Relaxed surfaces of PtPdSi (P-62m)

Miller indices refer to the conventional cell with roughly a = 6.5 Å, c = 3.5 Å. A slab's termination, or an adsorbate's site, needn't be the most stable one. Unless it was free, the lattice is the bulk crystal's, which may come from another functional.

A (30-32) slab (24 Pd, 24 Pt and 24 Si atoms), relaxed in r2SCAN:
72
Lattice="6.395 0 0 0 15.5995 0 0 0 23.898" pbc="T T F"
Pt 3.909 2.922 7.334
Pd 5.007 0.274 7.409
Si 3.265 5.218 7.496
Si 6.181 2.673 7.575
Pd 5.732 5.072 7.565
Si 6.371 8.06 7.611
Pt 4.746 13.068 7.629
Pt 4.115 7.493 7.699
Pd 5.335 10.198 7.654
Pd 1.94 9.352 8.299
Pt 0.942 12.064 8.266
Pt 1.513 6.552 8.527
Si 3.222 11.551 8.455
Si 3.176 1.161 8.705
Pd 1.63 3.749 8.744
Si 0.098 14.292 8.675
Pd 2.575 14.317 8.764
Pt 0.845 1.045 8.905
Pt 3.971 5.379 9.847
Si 0.059 10.46 9.772
Pd 5.049 2.752 9.937
Si 3.17 7.804 9.916
Si 6.386 5.226 9.966
Pd 5.715 7.627 10.113
Pt 4.092 10.092 10.19
Pt 4.719 15.521 10.158
Pd 5.418 12.616 10.375
Pd 2.112 12.002 10.882
Pt 0.881 14.612 11.038
Pt 1.475 9.174 11.136
Pd 2.528 1.408 11.195
Si 3.208 14.208 11.295
Si 0.012 1.283 11.398
Si 3.159 3.809 11.382
Pd 1.779 6.333 11.417
Pt 0.791 3.655 11.572
Pt 3.989 8.012 12.326
Pd 4.977 5.334 12.481
Si 6.357 7.858 12.516
Si 3.209 10.384 12.5
Si 0.011 13.059 12.603
Pd 5.726 10.259 12.703
Pt 4.673 2.493 12.762
Pt 4.078 12.654 12.86
Pd 5.31 15.264 13.016
Pd 2.22 14.651 13.523
Pt 0.895 1.575 13.708
Pt 1.521 11.745 13.74
Pd 2.517 4.04 13.785
Si 3.189 6.441 13.932
Si 6.367 3.863 13.982
Pd 1.852 8.915 13.961
Si 3.256 1.207 14.126
Pt 0.774 6.288 14.051
Pt 4.042 10.622 14.993
Pd 5.773 12.949 15.134
Pd 4.827 7.918 15.154
Si 6.373 10.507 15.193
Si 3.295 12.975 15.223
Si 0.025 0.116 15.443
Pt 4.711 5.115 15.371
Pd 5.137 2.315 15.599
Pt 4.14 15.202 15.632
Pd 2.138 1.469 16.244
Pt 0.918 4.174 16.199
Si 3.174 3.607 16.287
Pd 2.534 6.595 16.333
Si 2.984 8.994 16.323
Pt 1.549 14.199 16.269
Si 0.068 6.449 16.402
Pd 1.809 11.393 16.489
Pt 0.712 8.745 16.564

A (20-21) slab (30 Pd, 30 Pt and 30 Si atoms), relaxed in r2SCAN:
90
Lattice="6.395 0 0 0 18.3627 0 0 0 25.3231" pbc="T T F"
Pt 4.743 0.028 7.419
Pd 5.348 15.543 7.847
Pd 2.156 6.341 8.049
Si 3.141 4.169 8.096
Si 0.01 13.441 8.069
Pt 0.843 3.796 8.216
Pt 4.151 12.902 8.231
Pt 0.89 17.519 8.196
Si 0.089 1.45 8.253
Pt 4.004 8.342 8.318
Si 3.34 10.616 8.332
Pd 2.529 1.383 8.39
Pd 5.803 10.449 8.465
Si 3.174 17.128 8.499
Si 6.301 8.025 8.605
Pd 1.943 14.85 8.591
Pd 5.005 5.702 8.69
Pt 4.714 2.87 9.248
Pt 1.556 12.08 9.177
Pd 1.729 9.297 9.74
Si 0.032 16.146 9.913
Si 3.164 7.027 10.111
Pd 5.354 0.027 10.179
Pt 4.066 15.857 10.349
Si 6.334 4.391 10.385
Pt 0.763 6.716 10.409
Si 3.181 13.555 10.379
Pt 0.824 2.042 10.575
Pd 2.521 4.247 10.624
Pt 3.995 11.173 10.633
Pd 5.736 13.405 10.601
Si 3.207 1.771 10.769
Si 0.029 10.986 10.766
Pd 2.061 17.836 10.812
Pd 5.013 8.595 11.05
Pt 1.472 15.07 11.436
Pt 4.649 5.846 11.593
Pd 5.056 3.072 12.13
Pd 1.803 12.298 12.078
Si 6.353 0.719 12.312
Si 3.161 9.836 12.363
Pt 3.99 0.482 12.61
Pd 2.492 7.383 12.583
Pt 0.8 9.679 12.577
Si 3.175 16.483 12.603
Pt 0.792 4.938 12.713
Si 6.373 7.3 12.72
Pt 3.997 14.104 12.746
Pd 5.69 16.4 12.74
Si 3.156 4.701 13.011
Si 6.359 13.947 12.96
Pd 1.858 2.348 13.193
Pd 5.001 11.485 13.246
Pt 1.452 17.937 13.73
Pt 4.67 8.713 13.887
Pd 1.815 15.188 14.273
Pd 5.259 5.947 14.511
Si 0.01 3.649 14.555
Si 3.226 12.797 14.557
Pd 5.719 1.173 14.699
Pt 4.021 3.378 14.748
Pd 2.539 10.378 14.722
Pt 0.798 12.61 14.69
Si 3.137 1.03 14.938
Si 6.378 10.228 14.944
Pt 3.961 17.067 14.914
Pt 0.868 7.926 14.974
Pd 2.157 5.394 15.144
Si 6.362 16.756 15.212
Si 3.23 7.637 15.41
Pd 4.927 14.486 15.583
Pt 1.517 2.55 16.075
Pt 4.754 11.703 16.146
Pd 1.807 18.081 16.633
Pd 5.14 8.933 16.732
Si 3.104 15.758 16.718
Si 6.372 6.655 16.824
Pd 5.727 4.037 16.934
Pd 2.605 13.334 16.859
Si 0.142 13.167 16.991
Pt 0.807 15.441 17.005
Pt 4.04 1.624 17.107
Si 3.286 3.97 17.07
Pt 4.088 6.264 17.127
Pt 0.954 10.882 17.092
Si 6.339 1.251 17.227
Si 3.208 10.342 17.254
Pd 5.354 17.442 17.274
Pd 2.151 8.24 17.476
Pt 1.546 5.392 17.904

A (10-11) slab (24 Pd, 24 Pt and 24 Si atoms), relaxed in r2SCAN:
72
Lattice="6.395 0 0 0 13.2783 0 0 0 26.4973" pbc="T T F"
Pt 4.692 0.013 7.39
Pd 2.016 9.484 7.599
Pd 4.998 2.821 7.67
Si 3.199 11.656 8.033
Pt 0.896 12.102 7.981
Pt 3.939 5.434 8.123
Si 6.214 5.155 8.288
Si 0.059 0.991 8.629
Pd 2.543 1.02 8.714
Pd 5.751 7.541 8.723
Si 3.226 7.646 8.663
Si 0.043 10.121 8.872
Si 3.166 3.445 9.114
Pt 0.839 3.27 9.271
Pt 4.166 9.86 9.286
Pd 1.64 5.952 9.668
Pd 5.313 12.337 10.001
Pt 1.485 8.726 10.178
Pt 4.705 1.937 10.289
Pd 2.157 11.569 10.453
Pd 5.056 4.782 10.614
Pt 0.892 0.839 10.991
Pt 3.979 7.387 11.032
Si 3.227 0.411 11.228
Si 6.358 7.189 11.206
Pd 2.536 3.199 11.589
Si 0.02 3.05 11.698
Pd 5.704 9.621 11.735
Si 3.214 9.677 11.683
Si 0.024 12.256 12.199
Si 3.168 5.558 12.308
Pt 0.809 5.322 12.414
Pt 4.102 11.871 12.508
Pd 1.827 7.917 12.89
Pd 5.27 1.142 12.991
Pt 1.496 10.74 13.173
Pt 4.694 3.976 13.324
Pd 2.072 0.296 13.506
Pd 5.025 6.799 13.608
Pt 0.905 2.845 13.989
Pt 4.006 9.395 14.083
Si 6.365 9.158 14.189
Si 3.222 2.46 14.299
Si 0.016 5.039 14.814
Pd 2.506 5.095 14.762
Si 3.217 11.666 14.799
Pd 5.734 11.518 14.908
Si 0.029 1.027 15.269
Si 3.16 7.527 15.291
Pt 4.09 0.599 15.506
Pt 0.781 7.329 15.465
Pd 1.858 9.935 15.883
Pd 5.354 3.147 16.044
Pt 1.508 12.779 16.208
Pt 4.682 5.99 16.319
Pd 2.116 2.38 16.496
Pd 4.838 8.764 16.83
Pt 0.969 4.856 17.211
Pt 4.036 11.447 17.226
Si 6.363 11.271 17.384
Si 3.24 4.595 17.626
Pd 5.741 0.418 17.783
Si 0.028 7.07 17.834
Pd 2.554 7.175 17.774
Si 3.257 0.447 17.868
Si 3.016 9.561 18.21
Pt 0.741 9.282 18.374
Pt 4.093 2.614 18.517
Si 0.001 3.06 18.465
Pd 1.801 11.895 18.827
Pd 5.214 5.232 18.899
Pt 1.495 1.425 19.108
